Relaxed structures: Y2C3N6

In Y2C3N6, every Y atom was replaced by Sc or Lu. Each began in the structure of Y2C3N6, and the atoms and the lattice relaxed within its symmetry.

Y2C3N6 (C2/m), relaxed in LDA (GPAW):
{"group": "C2/m", "cell": {"a": 13.907, "b": 3.686, "c": 5.177, "beta": 95.05}, "sites": [["C", "2a", 0, 0, 0], ["C", "4i", 0.1715, 0.5, 0.0964], ["N", "4i", 0.0139, 0, 0.2365], ["N", "4i", 0.1557, 0.5, 0.8633], ["N", "4i", 0.1907, 0.5, 0.3348], ["Y", "4i", 0.1341, 0, 0.5712]]}

Y2C3N6 (C2/m), relaxed in MS1 (VASP):
{"group": "C2/m", "cell": {"a": 14.352, "b": 3.804, "c": 5.227, "beta": 96.06}, "sites": [["C", "2a", 0, 0, 0], ["C", "4i", 0.1714, 0.5, 0.0935], ["N", "4i", 0.0114, 0, 0.2357], ["N", "4i", 0.1565, 0.5, 0.8613], ["N", "4i", 0.1899, 0.5, 0.3315], ["Y", "4i", 0.1342, 0, 0.5691]]}

Y2C3N6 (C2/m), relaxed in WC (SIESTA):
{"group": "C2/m", "cell": {"a": 14.118, "b": 3.748, "c": 5.232, "beta": 95.7}, "sites": [["C", "2a", 0, 0, 0], ["C", "4i", 0.1714, 0.5, 0.0942], ["N", "4i", 0.0122, 0, 0.2402], ["N", "4i", 0.1566, 0.5, 0.8573], ["N", "4i", 0.1904, 0.5, 0.3364], ["Y", "4i", 0.1344, 0, 0.5703]]}

Sc2C3N6 (C2/m), relaxed in MS1 (VASP):
{"group": "C2/m", "cell": {"a": 13.643, "b": 3.552, "c": 5.083, "beta": 95.67}, "sites": [["C", "2a", 0, 0, 0], ["C", "4i", 0.1712, 0.5, 0.0937], ["N", "4i", 0.0128, 0, 0.242], ["N", "4i", 0.1553, 0.5, 0.8562], ["N", "4i", 0.1914, 0.5, 0.338], ["Sc", "4i", 0.134, 0, 0.567]]}

Sc2C3N6 (C2/m), relaxed in WC (SIESTA):
{"group": "C2/m", "cell": {"a": 13.38, "b": 3.473, "c": 5.082, "beta": 95.05}, "sites": [["C", "2a", 0, 0, 0], ["C", "4i", 0.1712, 0.5, 0.0941], ["N", "4i", 0.0142, 0, 0.2466], ["N", "4i", 0.1546, 0.5, 0.8518], ["N", "4i", 0.1924, 0.5, 0.3425], ["Sc", "4i", 0.1333, 0, 0.5663]]}

Lu2C3N6 (C2/m), relaxed in LDA (GPAW):
{"group": "C2/m", "cell": {"a": 13.684, "b": 3.589, "c": 5.129, "beta": 94.93}, "sites": [["C", "2a", 0, 0, 0], ["C", "4i", 0.1716, 0.5, 0.0961], ["Lu", "4i", 0.1335, 0, 0.5698], ["N", "4i", 0.0141, 0, 0.2385], ["N", "4i", 0.1556, 0.5, 0.8612], ["N", "4i", 0.1911, 0.5, 0.3366]]}

Lu2C3N6 (C2/m), relaxed in MS1 (VASP):
{"group": "C2/m", "cell": {"a": 14.062, "b": 3.694, "c": 5.171, "beta": 95.87}, "sites": [["C", "2a", 0, 0, 0], ["C", "4i", 0.1714, 0.5, 0.0939], ["Lu", "4i", 0.1339, 0, 0.5686], ["N", "4i", 0.0117, 0, 0.2381], ["N", "4i", 0.1564, 0.5, 0.8596], ["N", "4i", 0.1903, 0.5, 0.3345]]}

Lu2C3N6 (C2/m), relaxed in WC (SIESTA):
{"group": "C2/m", "cell": {"a": 13.875, "b": 3.645, "c": 5.188, "beta": 95.4}, "sites": [["C", "2a", 0, 0, 0], ["C", "4i", 0.1714, 0.5, 0.094], ["Lu", "4i", 0.1339, 0, 0.5689], ["N", "4i", 0.0127, 0, 0.242], ["N", "4i", 0.1563, 0.5, 0.8557], ["N", "4i", 0.1909, 0.5, 0.3381]]}

Lu2C3N6 (C2/m), held on the lattice of Y2C3N6, relaxed in LDA (GPAW):
{"group": "C2/m", "cell": {"a": 13.907, "b": 3.686, "c": 5.177, "beta": 95.04}, "sites": [["C", "2a", 0, 0, 0], ["C", "4i", 0.1716, 0.5, 0.0946], ["Lu", "4i", 0.1338, 0, 0.5685], ["N", "4i", 0.0129, 0, 0.2374], ["N", "4i", 0.1559, 0.5, 0.861], ["N", "4i", 0.1904, 0.5, 0.3344]]}

Lu2C3N6 (C2/m), held on the lattice of Y2C3N6, relaxed in MS1 (VASP):
{"group": "C2/m", "cell": {"a": 14.351, "b": 3.805, "c": 5.227, "beta": 96.06}, "sites": [["C", "2a", 0, 0, 0], ["C", "4i", 0.1714, 0.5, 0.0934], ["Lu", "4i", 0.134, 0, 0.5696], ["N", "4i", 0.0107, 0, 0.2367], ["N", "4i", 0.1566, 0.5, 0.8605], ["N", "4i", 0.1897, 0.5, 0.3327]]}

Lu2C3N6 (C2/m), held on the lattice of Y2C3N6, relaxed in WC (SIESTA):
{"group": "C2/m", "cell": {"a": 14.118, "b": 3.748, "c": 5.232, "beta": 95.68}, "sites": [["C", "2a", 0, 0, 0], ["C", "4i", 0.1715, 0.5, 0.0921], ["Lu", "4i", 0.1342, 0, 0.5677], ["N", "4i", 0.0115, 0, 0.2411], ["N", "4i", 0.1567, 0.5, 0.8547], ["N", "4i", 0.1903, 0.5, 0.3358]]}
